Relaxed point defects in GeSnSeS (Pmc21)

Each is one defect in a periodic cell, named by the atoms that it adds and removes. Nearby atoms may have rearranged, and its site needn't be the most stable one. Unless it was free, the lattice is the bulk crystal's, which may come from another functional.

One S vacancy (Ge12S11Se12Sn12, charge +2), relaxed in r2SCAN+rVV10:
47
Lattice="-3.8568 9.1632 0 -11.5704 0 0 0 -4.5816 10.9065" pbc="T T T"
Ge -11.51 0.36 0.025
Ge -7.649 5.109 0.009
Ge -3.816 5.083 0.024
Ge -7.71 0.38 0.056
Ge -3.759 0.391 0.147
Sn -9.652 2.087 1.985
Sn -9.694 6.298 2.363
Sn -13.536 6.185 2.545
Sn -5.795 6.244 2.451
Sn -1.95 1.582 2.653
Sn -5.883 1.669 2.713
Se -3.883 -1.081 2.935
Se -11.537 -1.002 3.001
Se -7.816 -1.046 2.997
Se -11.669 3.536 3.105
Se -3.892 3.426 3.214
Se -7.751 3.613 3.258
S -9.779 5.928 5.142
S -5.788 0.807 5.245
S -1.986 0.814 5.225
S -13.496 5.682 5.247
S -5.674 5.912 5.205
Ge -3.885 -0.662 5.445
Ge -12.026 -1.005 5.462
Ge -7.292 -1.046 5.455
Ge -11.561 4.213 5.556
Ge -3.83 4.192 5.628
Ge -7.721 4.492 5.724
Sn -9.641 -1.715 7.806
Sn -13.482 2.9 7.939
Sn -5.784 2.909 7.969
Sn -9.619 2.998 8.066
Sn -5.799 -1.59 8.176
Sn -1.934 -1.605 8.155
Se -11.502 1.091 8.403
Se -11.566 -3.501 8.503
Se -7.681 -3.512 8.524
Se -7.715 1.072 8.456
Se -3.838 1.068 8.454
Se -3.843 -3.451 8.582
S -9.617 -0.993 10.645
S -13.469 3.426 10.552
S -5.733 3.443 10.589
S -9.618 3.473 10.642
S -5.768 -1.044 10.696
S -1.872 -1.024 10.668
Ge -11.582 0.569 10.878

One S vacancy (Ge12S11Se12Sn12, charge -2), relaxed in r2SCAN+rVV10:
47
Lattice="-3.8568 9.1632 0 -11.5704 0 0 0 -4.5816 10.9065" pbc="T T T"
Ge -3.837 0.526 0.014
Ge -11.503 0.586 0.02
Ge -7.732 0.583 0.018
Ge -11.511 4.894 0.003
Ge -3.775 4.942 0.04
Ge -7.726 4.889 0.072
Sn -5.843 1.702 2.501
Sn -5.875 5.993 2.53
Sn -1.849 1.725 2.555
Sn -13.523 6.19 2.639
Sn -9.706 6.097 2.656
Se -0.149 -1.268 3.026
Se -3.888 -1.177 2.961
Se -7.795 3.49 3.002
Se -3.858 3.551 2.988
Se -7.726 -1.135 3.178
Se -11.467 3.434 3.245
Sn -9.676 1.145 3.637
S -5.64 1.125 5.117
S -2.033 1.056 5.115
S -9.583 5.597 5.249
S -5.806 5.582 5.185
S -13.561 5.676 5.239
Ge -11.584 -0.287 5.348
Ge -3.865 -0.495 5.373
Ge -7.709 3.986 5.441
Ge -7.73 -0.017 5.507
Ge -3.872 4.084 5.491
Ge -11.599 4.162 5.625
Sn -9.666 -1.568 7.721
Sn -1.884 -1.633 7.683
Sn -5.798 -1.598 7.875
Sn -13.5 2.974 8.051
Sn -9.637 3.049 8.08
Sn -5.771 3.066 8.105
Se -11.546 -3.471 8.406
Se -7.713 -3.448 8.418
Se -3.855 -3.522 8.451
Se -11.546 1.128 8.496
Se -3.845 1.131 8.532
Se -7.688 1.19 8.572
S -9.64 -1.185 10.453
S -1.884 -1.141 10.505
S -5.747 -1.138 10.572
S -13.458 3.586 10.62
S -9.697 3.602 10.638
S -5.734 3.6 10.658

One Se vacancy (Ge12S12Se11Sn12, charge +2), loosely relaxed in r2SCAN+rVV10:
47
Lattice="-3.8568 9.1632 0 -11.5704 0 0 0 -4.5816 10.9065" pbc="T T T"
Ge -3.811 0.289 0.113
Ge -7.692 0.439 0.109
Ge -11.564 0.271 0.154
Ge -11.534 4.744 0.557
Sn -9.62 1.548 2.546
Sn -2.007 1.59 2.512
Sn -5.832 6.174 2.54
Sn -5.802 1.644 2.563
Sn -13.516 6.248 2.569
Sn -9.66 6.29 2.606
Se -11.601 3.438 2.898
Se -11.617 -1.111 3.003
Se -7.757 3.474 3.03
Se -3.872 3.517 3.024
Se -3.871 -1.071 3.055
Se -7.754 -1.043 3.09
S -1.921 1.112 5.119
S -9.721 1.084 5.157
S -5.797 1.102 5.174
S -5.793 5.583 5.183
S -13.499 5.672 5.156
S -9.667 5.652 5.171
Ge -11.609 -0.436 5.439
Ge -11.571 4.141 5.413
Ge -3.833 4.101 5.439
Ge -7.758 -0.412 5.54
Ge -3.854 -0.387 5.511
Ge -7.74 4.083 5.452
Sn -1.913 -1.749 7.904
Sn -5.778 2.901 7.932
Sn -5.788 -1.549 8.018
Sn -13.629 3.297 7.978
Sn -9.522 3.299 8.028
Sn -9.7 -1.584 8.064
Se -7.804 1.156 8.444
Se -3.698 1.169 8.391
Se -7.774 5.574 8.489
Se -7.713 -3.369 8.559
Se -15.362 5.562 8.569
S -1.872 -1.081 10.542
S -9.592 -1.08 10.648
S -5.698 -0.964 10.558
S -5.766 3.347 10.595
S -13.41 3.445 10.619
S -9.684 3.425 10.65
Ge -7.674 0.511 10.903
Ge -3.739 0.529 10.853

One Se vacancy (Ge12S12Se11Sn12, charge +1, atomic moments summing to 0.5 μB), relaxed in r2SCAN+rVV10:
47
Lattice="-3.8568 9.1632 0 -11.5704 0 0 0 -4.5816 10.9065" pbc="T T T"
Ge -11.546 0.352 0.026
Ge -7.665 5.08 0.002
Ge -7.671 0.47 0.119
Ge -11.537 4.788 0.538
Sn -9.626 1.582 2.532
Sn -2.039 1.617 2.464
Sn -5.807 1.667 2.576
Sn -5.82 6.166 2.577
Sn -13.542 6.275 2.557
Sn -9.656 6.309 2.597
Se -11.615 3.473 2.885
Se -11.628 -1.092 3.01
Se -3.858 -1.066 3.044
Se -7.763 3.493 3.035
Se -3.884 3.534 3.025
Se -7.76 -1.033 3.084
S -1.923 1.128 5.102
S -13.503 5.691 5.132
S -9.688 5.663 5.147
S -9.725 1.117 5.15
S -5.795 1.085 5.183
S -5.792 5.603 5.181
Ge -11.591 4.181 5.381
Ge -11.616 -0.409 5.458
Ge -7.761 -0.401 5.54
Ge -3.845 -0.405 5.505
Ge -7.741 4.09 5.507
Ge -3.824 4.099 5.488
Sn -5.782 2.916 7.935
Sn -1.891 -1.708 8.025
Sn -5.762 -1.599 7.989
Sn -9.694 -1.603 8.078
Sn -13.208 2.912 8.075
Sn -9.901 2.964 8.131
Se -3.691 1.161 8.419
Se -7.721 5.61 8.405
Se -7.711 -3.415 8.545
Se -7.832 1.159 8.474
Se -15.369 5.585 8.494
S -5.714 -0.997 10.548
S -1.887 -1.094 10.632
S -5.77 3.417 10.552
S -13.384 3.475 10.635
S -9.623 -1.078 10.659
S -9.654 3.497 10.674
Ge -3.799 -4.199 10.892
Ge -3.772 0.515 10.863

One Ge vacancy (Ge11S12Se12Sn12, charge -2), relaxed in r2SCAN+rVV10:
47
Lattice="-3.8568 9.1632 0 -11.5704 0 0 0 -4.5816 10.9065" pbc="T T T"
Ge -7.638 0.19 0.104
Ge -3.85 0.198 0.122
Sn -5.822 6.282 2.441
Sn -9.677 1.658 2.529
Sn -1.943 1.671 2.463
Sn -13.563 6.264 2.491
Sn -5.812 1.611 2.567
Sn -9.693 6.137 2.601
Se -3.936 -1.104 3.039
Se -11.619 -1.022 2.975
Se -7.739 -1.11 3.058
Se -11.601 3.506 3.102
Se -7.742 3.484 3.099
Se -3.891 3.472 3.055
S -9.655 1.029 5.13
S -1.972 1.062 5.083
S -5.789 5.682 5.141
S -5.801 1.058 5.168
S -13.553 5.674 5.168
S -9.655 5.659 5.212
Ge -11.63 -0.495 5.445
Ge -7.725 -0.474 5.543
Ge -3.871 -0.454 5.506
Ge -7.685 4.159 5.542
Ge -3.882 4.156 5.521
Ge -11.628 4.166 5.569
Sn -9.623 2.893 7.878
Sn -9.748 -1.751 8.081
Sn -1.85 -1.768 8.089
Sn -5.796 -1.641 8.078
Sn -13.47 3.073 8.145
Sn -5.747 3.164 8.146
Se -11.558 1.038 8.315
Se -7.638 1.096 8.296
Se -3.838 1.215 8.415
Se -7.682 -3.493 8.577
Se -3.875 -3.496 8.607
Se -11.569 -3.464 8.995
S -9.6 3.282 10.535
S -9.565 -0.946 10.575
S -5.744 -0.937 10.597
S -1.944 -0.916 10.606
S -13.239 3.257 10.694
S -5.924 3.33 10.698
Ge -11.525 0.62 10.799
Ge -7.678 0.641 10.778
Ge -3.822 0.605 10.842

One Sn vacancy (Ge12S12Se12Sn11, charge -2), relaxed in r2SCAN+rVV10:
47
Lattice="-3.8568 9.1632 0 -11.5704 0 0 0 -4.5816 10.9065" pbc="T T T"
Ge -7.632 0.46 0.017
Ge -3.861 0.451 0.027
Ge -11.519 0.456 0.065
Ge -11.502 4.979 0.093
Ge -7.696 4.951 0.119
Ge -3.814 5.011 0.058
Sn -5.942 1.72 2.55
Sn -1.824 1.727 2.584
Sn -13.51 6.149 2.625
Sn -9.702 6.233 2.634
Sn -5.818 6.148 2.666
Se -7.849 3.537 2.943
Se -11.569 -1.072 3.038
Se -11.492 3.523 3.015
Se -3.897 3.508 3.048
Se -7.794 -1.09 3.119
Se -3.879 -1.091 3.067
S -5.828 1.123 5.165
S -1.918 1.115 5.174
S -13.563 5.647 5.213
S -9.651 5.634 5.204
S -5.822 5.611 5.246
S -9.653 1.061 5.266
Ge -7.74 4.041 5.358
Ge -11.594 4.087 5.398
Ge -11.507 -0.452 5.491
Ge -3.868 -0.377 5.472
Ge -3.872 4.084 5.499
Ge -7.788 -0.41 5.569
Sn -9.637 2.795 7.765
Sn -9.634 -1.609 7.995
Sn -5.776 -1.614 7.966
Sn -1.93 -1.617 7.976
Sn -13.482 2.971 8.017
Sn -5.805 2.986 8.024
Se -11.555 -3.475 8.497
Se -7.682 -3.469 8.46
Se -3.837 -3.488 8.471
Se -11.577 1.067 8.519
Se -7.667 1.07 8.537
Se -3.843 1.125 8.51
S -9.62 3.533 10.526
S -9.613 -1.128 10.593
S -5.74 -1.111 10.609
S -1.908 -1.089 10.612
S -13.446 3.503 10.595
S -5.74 3.536 10.614

One interstitial S atom (Ge12S13Se12Sn12, charge -2), loosely relaxed in r2SCAN+rVV10:
49
Lattice="-3.8568 9.1632 0 -11.5704 0 0 0 -4.5816 10.9065" pbc="T T T"
Ge -3.805 0.427 0.043
Ge -3.926 5.042 0.045
S -11.663 1.215 0.568
Ge -3.844 8.114 0.645
Sn -9.609 1.855 1.977
Sn -1.985 1.754 2.53
Sn -9.705 6.326 2.61
Sn -5.807 1.874 2.7
Sn -5.862 6.044 2.794
Sn -13.559 6.144 2.76
Se -11.58 3.582 3.045
Se -7.824 -1.035 3.05
Se -3.886 -1.041 3.117
Se -7.721 3.77 3.17
Se -11.634 -1.156 3.33
Se -3.911 3.68 3.284
S -5.854 1.147 5.249
S -9.639 1.163 5.203
S -9.705 5.728 5.241
S -1.895 1.119 5.308
S -13.388 5.715 5.313
S -5.936 5.834 5.418
Ge -7.816 -0.394 5.515
Ge -3.867 -0.392 5.549
Ge -11.532 4.136 5.485
Ge -7.769 4.238 5.602
Ge -11.465 -0.319 5.732
Ge -3.891 4.428 5.973
Sn -13.433 2.806 7.694
Sn -1.866 -1.614 7.933
Sn -9.601 2.929 7.868
Sn -5.833 2.951 7.901
Sn -9.6 -1.659 8.024
Sn -5.772 -1.588 7.983
Se -11.524 -3.497 8.342
Se -7.632 -3.513 8.421
Se -11.469 1.004 8.357
Se -7.695 1.053 8.394
Se -3.811 -3.413 8.508
Se -3.886 1.167 8.478
S -13.022 3.152 10.383
S -6.089 3.31 10.511
S -5.771 -1.121 10.597
S -9.491 -1.012 10.641
S -1.968 -0.859 10.59
S -9.523 3.499 10.578
Ge -7.595 -4.266 10.848
Ge -7.645 0.486 10.905
Ge -11.762 0.794 10.88

One interstitial S atom (Ge12S13Se12Sn12, charge -1, atomic moments summing to 0.7 μB), relaxed in r2SCAN+rVV10:
49
Lattice="-3.8568 9.1632 0 -11.5704 0 0 0 -4.5816 10.9065" pbc="T T T"
Ge -7.613 0.27 0.054
Ge -3.788 0.319 0.105
S -11.695 1.279 0.512
Ge -3.86 8.224 0.59
Sn -9.621 1.906 1.983
Sn -2.006 1.784 2.516
Sn -9.69 6.313 2.63
Sn -5.796 1.86 2.709
Sn -5.897 6.013 2.749
Sn -13.505 6.055 2.72
Se -7.813 -1.056 3.044
Se -11.611 -1.207 3.147
Se -3.876 -1.039 3.1
Se -11.583 3.579 3.09
Se -7.732 3.69 3.248
Se -3.925 3.7 3.315
S -9.651 1.127 5.141
S -5.833 1.125 5.243
S -1.869 1.113 5.263
S -13.398 5.727 5.302
S -9.697 5.759 5.282
S -5.904 5.863 5.383
Ge -7.807 -0.424 5.501
Ge -3.835 -0.42 5.525
Ge -11.52 4.154 5.526
Ge -11.46 -0.322 5.63
Ge -7.756 4.29 5.67
Ge -3.879 4.443 5.919
Sn -13.441 2.823 7.686
Sn -5.818 2.904 7.794
Sn -9.618 2.938 7.877
Sn -5.759 -1.63 8.035
Sn -1.865 -1.633 7.959
Sn -9.618 -1.649 8.09
Se -11.512 -3.485 8.325
Se -11.486 1.017 8.365
Se -7.705 1.064 8.358
Se -3.86 1.12 8.386
Se -7.657 -3.501 8.55
Se -3.791 -3.447 8.58
S -13.147 3.15 10.441
S -6.023 3.164 10.545
S -5.751 -0.984 10.64
S -2.004 -0.834 10.634
S -9.539 3.418 10.593
S -9.531 -0.942 10.692
Ge -7.643 0.617 10.884
Ge -3.916 0.582 10.864
Ge -11.762 0.79 10.894

One interstitial Se atom (Ge12S12Se13Sn12, charge -2), relaxed in r2SCAN+rVV10:
49
Lattice="-3.8568 9.1632 0 -11.5704 0 0 0 -4.5816 10.9065" pbc="T T T"
Ge -3.829 0.401 0.076
Se -11.383 1.247 0.611
Ge -3.735 8.03 0.66
Sn -9.49 1.677 2.532
Sn -1.94 1.727 2.536
Sn -5.813 1.88 2.63
Sn -9.704 6.267 2.577
Sn -13.576 6.06 2.753
Sn -5.839 6.054 2.757
Se -7.845 -1.084 2.999
Se -3.903 -1.052 3.031
Se -11.539 3.544 3.146
Se -7.7 3.838 3.14
Se -3.901 3.633 3.288
Se -11.618 -1.199 3.373
S -9.662 1.102 5.241
S -5.885 1.11 5.168
S -9.702 5.774 5.231
S -1.937 1.077 5.278
S -13.398 5.735 5.321
S -5.946 5.87 5.385
Ge -7.788 -0.466 5.463
Ge -3.919 -0.435 5.478
Ge -11.545 4.199 5.56
Ge -7.763 4.28 5.587
Ge -11.537 -0.369 5.762
Ge -3.901 4.466 5.993
Sn -13.462 2.789 7.643
Sn -1.913 -1.62 7.94
Sn -5.817 3.013 7.931
Sn -9.622 3.059 7.941
Sn -9.633 -1.593 7.99
Sn -5.809 -1.56 8.028
Se -11.462 1.054 8.305
Se -7.708 1.156 8.332
Se -11.542 -3.456 8.363
Se -7.687 -3.476 8.447
Se -3.904 1.142 8.424
Se -3.863 -3.416 8.535
S -13.079 3.123 10.308
S -9.52 -0.894 10.546
S -6.04 3.337 10.517
S -5.816 -1.037 10.608
S -1.915 -0.935 10.552
S -9.597 3.496 10.604
Ge -7.687 0.618 10.823
Ge -11.608 0.663 10.825
Ge -7.725 -4.264 10.867
Ge -3.86 0.46 10.893

One interstitial Se atom (Ge12S12Se13Sn12, charge -1, atomic moments summing to 0.7 μB), relaxed in r2SCAN+rVV10:
49
Lattice="-3.8568 9.1632 0 -11.5704 0 0 0 -4.5816 10.9065" pbc="T T T"
Ge -3.821 0.376 0.099
Se -11.181 1.268 0.606
Ge -3.663 8.024 0.643
Sn -1.958 1.766 2.498
Sn -9.738 6.317 2.52
Sn -5.746 1.813 2.611
Sn -13.589 6.103 2.738
Sn -5.876 6.104 2.745
Sn -9.628 1.694 2.761
Se -7.869 -1.007 2.979
Se -3.908 -1.042 3
Se -7.749 3.647 3.049
Se -11.581 3.561 3.186
Se -3.891 3.63 3.313
Se -0.095 -1.211 3.364
S -5.853 1.111 5.159
S -1.97 1.067 5.232
S -9.691 5.762 5.188
S -9.685 1.064 5.283
S -13.418 5.769 5.314
S -6.001 5.801 5.344
Ge -7.738 -0.479 5.454
Ge -3.922 -0.449 5.476
Ge -7.808 4.215 5.54
Ge -11.564 4.242 5.607
Ge -11.649 -0.407 5.783
Ge -3.905 4.433 5.939
Sn -13.462 2.809 7.645
Sn -5.783 3.016 7.943
Sn -1.923 -1.661 7.998
Sn -9.643 -1.58 8.001
Sn -5.787 -1.563 8.048
Sn -9.625 3.082 7.97
Se -11.47 1.065 8.272
Se -7.691 1.189 8.318
Se -11.537 -3.447 8.424
Se -3.876 1.126 8.407
Se -7.678 -3.445 8.466
Se -3.868 -3.452 8.556
S -13.068 3.149 10.274
S -9.511 -0.84 10.529
S -5.963 3.326 10.547
S -5.81 -0.998 10.62
S -1.9 -0.978 10.579
S -9.602 3.488 10.622
Ge -11.559 0.648 10.8
Ge -7.666 0.681 10.802
Ge -7.734 -4.228 10.874
Ge -3.843 0.463 10.87

One interstitial Ge atom (Ge13S12Se12Sn12, charge +4), loosely relaxed in r2SCAN+rVV10:
49
Lattice="-3.8568 9.1632 0 -11.5704 0 0 0 -4.5816 10.9065" pbc="T T T"
Ge -7.626 5.05 0.024
Ge -3.864 4.987 0.005
Ge -11.562 0.35 0.051
Ge -7.578 0.124 0.384
Sn -2.047 1.725 2.126
Sn -9.605 1.899 2.093
Sn -13.601 6.29 2.276
Sn -9.696 6.299 2.43
Sn -5.86 1.719 2.646
Sn -5.865 6.052 2.627
Se -11.63 3.553 2.839
Se -0.117 -1.12 2.926
Se -7.824 -0.992 2.872
Se -3.85 -1.117 3.137
Se -3.892 3.502 3.094
Se -7.769 3.562 3.247
Ge -11.601 2.612 5.042
S -9.908 1.2 5.123
S -1.788 1.151 5.052
S -5.763 0.885 5.225
S -13.585 5.763 5.203
S -9.876 6.017 5.206
S -5.661 5.61 5.304
Ge -7.323 -0.887 5.442
Ge -11.594 -0.569 5.368
Ge -3.929 -0.57 5.578
Ge -3.788 4.068 5.594
Ge -7.476 4.164 5.796
Ge -11.673 4.914 6.074
Sn -5.78 2.828 7.932
Sn -1.89 -1.71 7.997
Sn -9.74 -1.563 7.974
Sn -5.719 -1.642 8.073
Sn -9.607 2.828 8.094
Sn -13.524 2.924 8.13
Se -7.722 -3.501 8.404
Se -7.674 0.982 8.447
Se -3.811 1.051 8.44
Se -3.848 -3.553 8.465
Se -11.522 -3.549 8.531
Se -11.58 1.018 8.46
S -5.754 3.404 10.501
S -9.596 -1.071 10.634
S -5.759 -1.141 10.611
S -1.927 -1.115 10.636
S -9.543 3.261 10.712
S -13.487 3.384 10.709
Ge -3.794 -4.301 10.903
Ge -11.564 0.433 10.881

One interstitial Ge atom (Ge13S12Se12Sn12, charge +2), loosely relaxed in r2SCAN+rVV10:
49
Lattice="-3.8568 9.1632 0 -11.5704 0 0 0 -4.5816 10.9065" pbc="T T T"
Ge -11.556 0.479 0.009
Ge -3.769 0.464 0.032
Ge -11.557 4.938 0.041
Ge -7.688 4.95 0.042
Ge -7.653 0.384 0.096
Ge -3.806 4.957 0.09
Sn -9.664 6.254 2.279
Sn -5.812 6.076 2.442
Sn -9.647 1.641 2.508
Sn -2.004 1.556 2.521
Sn -13.501 6.137 2.468
Sn -5.852 1.712 2.639
Se -0.033 -1.169 2.831
Se -7.765 -1.069 2.824
Se -3.854 -1.133 2.77
Se -11.633 3.363 3.203
Se -7.805 3.532 3.21
Se -3.869 3.468 3.161
S -9.726 0.858 5.095
S -1.94 0.761 5.155
S -5.769 0.851 5.153
S -5.759 5.744 5.152
S -13.574 5.864 5.166
S -9.495 6.169 5.19
Ge -11.578 -0.889 5.301
Ge -4.013 -0.86 5.274
Ge -7.585 -0.689 5.308
Ge -11.677 2.314 5.541
Ge -3.848 4.224 5.597
Ge -7.695 4.354 5.647
Ge -11.426 4.932 5.957
Sn -1.947 -1.622 7.997
Sn -9.709 -1.521 7.988
Sn -5.787 2.928 7.985
Sn -5.728 -1.516 8.055
Sn -9.603 2.92 8.097
Sn -13.55 2.979 8.096
Se -7.695 -3.368 8.413
Se -11.547 -3.481 8.471
Se -3.866 -3.479 8.476
Se -11.576 1.109 8.51
Se -7.69 1.061 8.503
Se -3.831 1.106 8.544
S -5.758 3.516 10.541
S -1.888 -1.157 10.621
S -9.636 -1.149 10.608
S -5.749 -1.132 10.65
S -13.478 3.526 10.618
S -9.598 3.473 10.628

One interstitial Ge atom (Ge13S12Se12Sn12, charge +3, atomic moments summing to 0.7 μB), relaxed in r2SCAN+rVV10:
49
Lattice="-3.8568 9.1632 0 -11.5704 0 0 0 -4.5816 10.9065" pbc="T T T"
Ge -3.782 0.307 0.019
Ge -11.548 0.372 0.037
Ge -7.676 5.006 0.028
Ge -3.832 5.035 0.025
Ge -7.623 0.208 0.266
Sn -2.036 1.723 2.149
Sn -9.65 1.738 2.389
Sn -13.535 6.234 2.433
Sn -9.715 6.291 2.423
Sn -5.84 6.009 2.53
Sn -5.854 1.715 2.641
Se -0.101 -1.174 2.898
Se -3.83 -1.147 2.879
Se -7.811 -0.967 2.892
Se -11.654 3.488 2.951
Se -3.878 3.507 3.098
Se -7.794 3.524 3.29
S -1.946 0.911 5.019
S -9.981 1.115 5.117
S -5.651 0.855 5.178
Ge -11.766 2.532 5.213
S -5.672 5.634 5.245
S -13.53 5.787 5.206
S -9.689 6.228 5.238
Ge -11.671 -0.678 5.348
Ge -7.294 -0.815 5.43
Ge -3.884 -0.779 5.351
Ge -3.754 4.108 5.572
Ge -7.488 4.232 5.798
Ge -11.491 4.957 6.055
Sn -5.774 2.859 7.932
Sn -1.921 -1.687 8.008
Sn -9.745 -1.53 7.973
Sn -5.733 -1.569 8.107
Sn -13.526 2.943 8.097
Sn -9.628 2.879 8.095
Se -7.735 -3.429 8.446
Se -11.534 -3.527 8.515
Se -3.872 -3.526 8.486
Se -11.582 1.045 8.455
Se -7.692 1.043 8.459
Se -3.815 1.061 8.452
S -5.758 3.42 10.494
S -9.614 -1.12 10.619
S -1.918 -1.096 10.644
S -5.759 -1.103 10.657
S -9.597 3.324 10.687
S -13.486 3.42 10.667
Ge -11.525 0.423 10.903

One interstitial Sn atom (Ge12S12Se12Sn13, charge +4), relaxed in r2SCAN+rVV10:
49
Lattice="-3.8568 9.1632 0 -11.5704 0 0 0 -4.5816 10.9065" pbc="T T T"
Ge -3.804 0.283 0.026
Ge -7.631 5.023 0.006
Ge -11.559 0.35 0.095
Ge -7.555 0.129 0.536
Sn -2.004 1.835 1.973
Sn -9.64 1.781 2.272
Sn -13.563 6.213 2.261
Sn -5.837 1.747 2.613
Sn -5.901 5.986 2.561
Sn -9.721 6.183 2.556
Se -3.974 7.925 2.811
Se -7.806 -1.032 2.915
Se -11.611 3.517 2.918
Se -3.884 3.555 3.027
Se -3.871 -1.177 3.081
Se -7.789 3.523 3.272
S -1.882 0.877 4.821
S -9.851 0.937 4.968
Ge -11.611 -0.783 5.242
S -5.686 0.982 5.19
S -13.597 5.843 5.159
S -5.681 5.617 5.265
S -9.787 6.009 5.255
Sn -11.671 2.544 5.381
Ge -7.368 -0.604 5.504
Ge -3.854 -0.589 5.509
Ge -3.802 4.088 5.53
Ge -7.494 4.171 5.81
Ge -11.662 5.112 6.077
Sn -1.892 -1.724 7.979
Sn -5.721 -1.598 8.037
Sn -9.776 -1.536 8.015
Sn -5.779 2.874 7.973
Sn -9.593 2.931 8.161
Sn -13.56 3.007 8.211
Se -7.739 -3.464 8.417
Se -7.679 1.026 8.431
Se -11.58 1.109 8.392
Se -3.812 1.064 8.436
Se -3.857 -3.524 8.476
Se -11.524 -3.559 8.56
S -5.772 3.41 10.531
S -9.605 -1.083 10.61
S -5.759 -1.129 10.598
S -1.902 -1.059 10.598
S -9.547 3.272 10.734
S -13.493 3.405 10.761
Ge -3.868 0.433 10.901
Ge -11.493 0.463 10.861

One interstitial Sn atom (Ge12S12Se12Sn13, charge +2), loosely relaxed in r2SCAN+rVV10:
49
Lattice="-3.8568 9.1632 0 -11.5704 0 0 0 -4.5816 10.9065" pbc="T T T"
Ge -3.754 0.551 0.002
Ge -7.649 0.463 0.128
Ge -11.564 4.828 0.147
Ge -7.672 4.897 0.094
Ge -3.804 4.888 0.134
Sn -9.642 6.221 2.253
Sn -13.505 6.133 2.398
Sn -5.819 6.078 2.421
Sn -1.995 1.538 2.514
Sn -9.648 1.64 2.452
Sn -5.854 1.692 2.654
Se -3.861 -1.151 2.783
Se -7.74 -1.127 2.803
Se -3.894 7.986 2.779
Se -11.628 3.374 3.106
Se -3.875 3.461 3.129
Se -7.807 3.517 3.197
S -9.634 0.755 5.017
S -1.978 0.705 5.098
S -5.754 5.736 5.13
S -13.652 5.911 5.102
Ge -11.504 -0.994 5.247
S -5.79 0.835 5.156
S -9.47 6.147 5.161
Ge -4.014 -0.864 5.285
Ge -7.605 -0.716 5.286
Ge -3.865 4.214 5.556
Ge -7.7 4.345 5.635
Sn -11.653 2.32 5.679
Ge -11.457 5.078 5.972
Sn -1.946 -1.6 7.95
Sn -9.725 -1.461 8.004
Sn -5.716 -1.477 8.034
Sn -5.79 2.921 8.003
Sn -9.595 2.939 8.185
Sn -13.577 3.011 8.188
Se -11.539 -3.468 8.438
Se -3.869 -3.468 8.428
Se -7.705 -3.3 8.424
Se -11.582 1.138 8.642
Se -7.693 1.062 8.567
Se -3.836 1.115 8.599
S -5.765 3.573 10.54
S -9.623 -1.205 10.62
S -5.745 -1.187 10.644
S -1.907 -1.225 10.605
S -9.587 3.546 10.668
S -13.482 3.598 10.666
Ge -11.58 -4.028 10.89

One interstitial Sn atom (Ge12S12Se12Sn13, charge +3, atomic moments summing to 0.7 μB), loosely relaxed in r2SCAN+rVV10:
49
Lattice="-3.8568 9.1632 0 -11.5704 0 0 0 -4.5816 10.9065" pbc="T T T"
Ge -3.779 0.318 0.047
Ge -11.563 0.357 0.096
Ge -7.601 0.167 0.428
Sn -1.999 1.732 2.152
Sn -9.644 1.714 2.353
Sn -13.528 6.121 2.395
Sn -5.876 5.983 2.522
Sn -9.688 6.134 2.526
Sn -5.844 1.735 2.623
Se -3.936 7.906 2.789
Se -3.881 -1.194 2.915
Se -7.771 -1.092 2.855
Se -11.614 3.431 3.017
Se -3.874 3.525 3.082
Se -7.804 3.517 3.262
S -1.955 0.768 4.858
S -9.756 0.836 4.961
S -5.755 0.933 5.147
Ge -11.595 -0.881 5.225
S -5.725 5.668 5.224
S -13.573 5.882 5.175
S -9.627 6.084 5.268
Ge -3.961 -0.731 5.378
Ge -7.543 -0.593 5.383
Sn -11.695 2.418 5.537
Ge -3.802 4.165 5.551
Ge -7.62 4.278 5.767
Ge -11.531 5.065 6.101
Sn -5.771 2.922 7.932
Sn -1.915 -1.685 7.997
Sn -9.761 -1.511 8.026
Sn -5.717 -1.51 8.055
Sn -9.588 2.967 8.148
Sn -13.568 3.065 8.178
Se -11.586 1.15 8.417
Se -7.682 1.066 8.418
Se -3.791 1.113 8.422
Se -3.87 -3.489 8.503
Se -7.711 -3.364 8.462
Se -11.524 -3.524 8.564
S -5.765 3.42 10.519
S -9.605 -1.082 10.612
S -5.737 -1.07 10.623
S -1.896 -1.069 10.606
S -9.558 3.332 10.694
S -13.494 3.421 10.725
Ge -11.509 0.445 10.89
Ge -7.642 0.469 10.901
Ge -3.821 0.475 10.894

S in place of one Ge atom (Ge11S13Se12Sn12, charge +2), loosely relaxed in r2SCAN+rVV10:
48
Lattice="-3.8568 9.1632 0 -11.5704 0 0 0 -4.5816 10.9065" pbc="T T T"
Ge -11.568 5.096 0.032
Ge -3.874 5.157 0.047
Ge -3.92 0.245 0.141
Ge -7.575 0.514 0.082
Sn -1.937 1.591 2.51
Sn -9.588 1.679 2.493
Sn -13.538 6.295 2.513
Sn -5.8 1.567 2.605
Sn -9.63 6.201 2.569
Sn -5.771 6.273 2.596
Se -11.588 -1.004 3.044
Se -3.875 3.432 3.004
Se -11.572 3.46 2.968
Se -7.708 -1.093 3.061
Se -3.884 -1.078 3.111
Se -7.658 3.466 3.083
S -9.63 1.085 5.083
S -13.478 5.631 5.088
S -5.788 1.027 5.185
S -1.961 1.074 5.199
S -9.599 5.604 5.168
S -5.723 5.657 5.2
Ge -11.53 4.107 5.39
Ge -3.825 4.134 5.4
Ge -7.744 -0.463 5.503
Ge -11.516 -0.448 5.513
Ge -7.636 4.117 5.524
Ge -3.891 -0.497 5.558
Sn -13.536 2.768 7.474
Sn -9.746 3.018 7.946
Sn -5.811 -1.581 8.043
Sn -5.85 2.997 8.11
Sn -1.962 -1.672 8.242
Sn -9.722 -1.578 8.21
Se -7.805 1.112 8.288
Se -11.586 1.105 8.42
Se -3.875 1.142 8.444
Se -3.909 -3.464 8.636
Se -7.738 -3.431 8.566
Se -11.549 -3.648 8.809
S -5.819 -0.854 10.618
S -9.745 3.449 10.598
S -13.323 3.539 10.636
S -9.698 -0.98 10.683
S -1.971 -1 10.72
S -6.198 3.072 10.669
Ge -7.618 0.798 10.786
S -11.078 -4.44 10.87
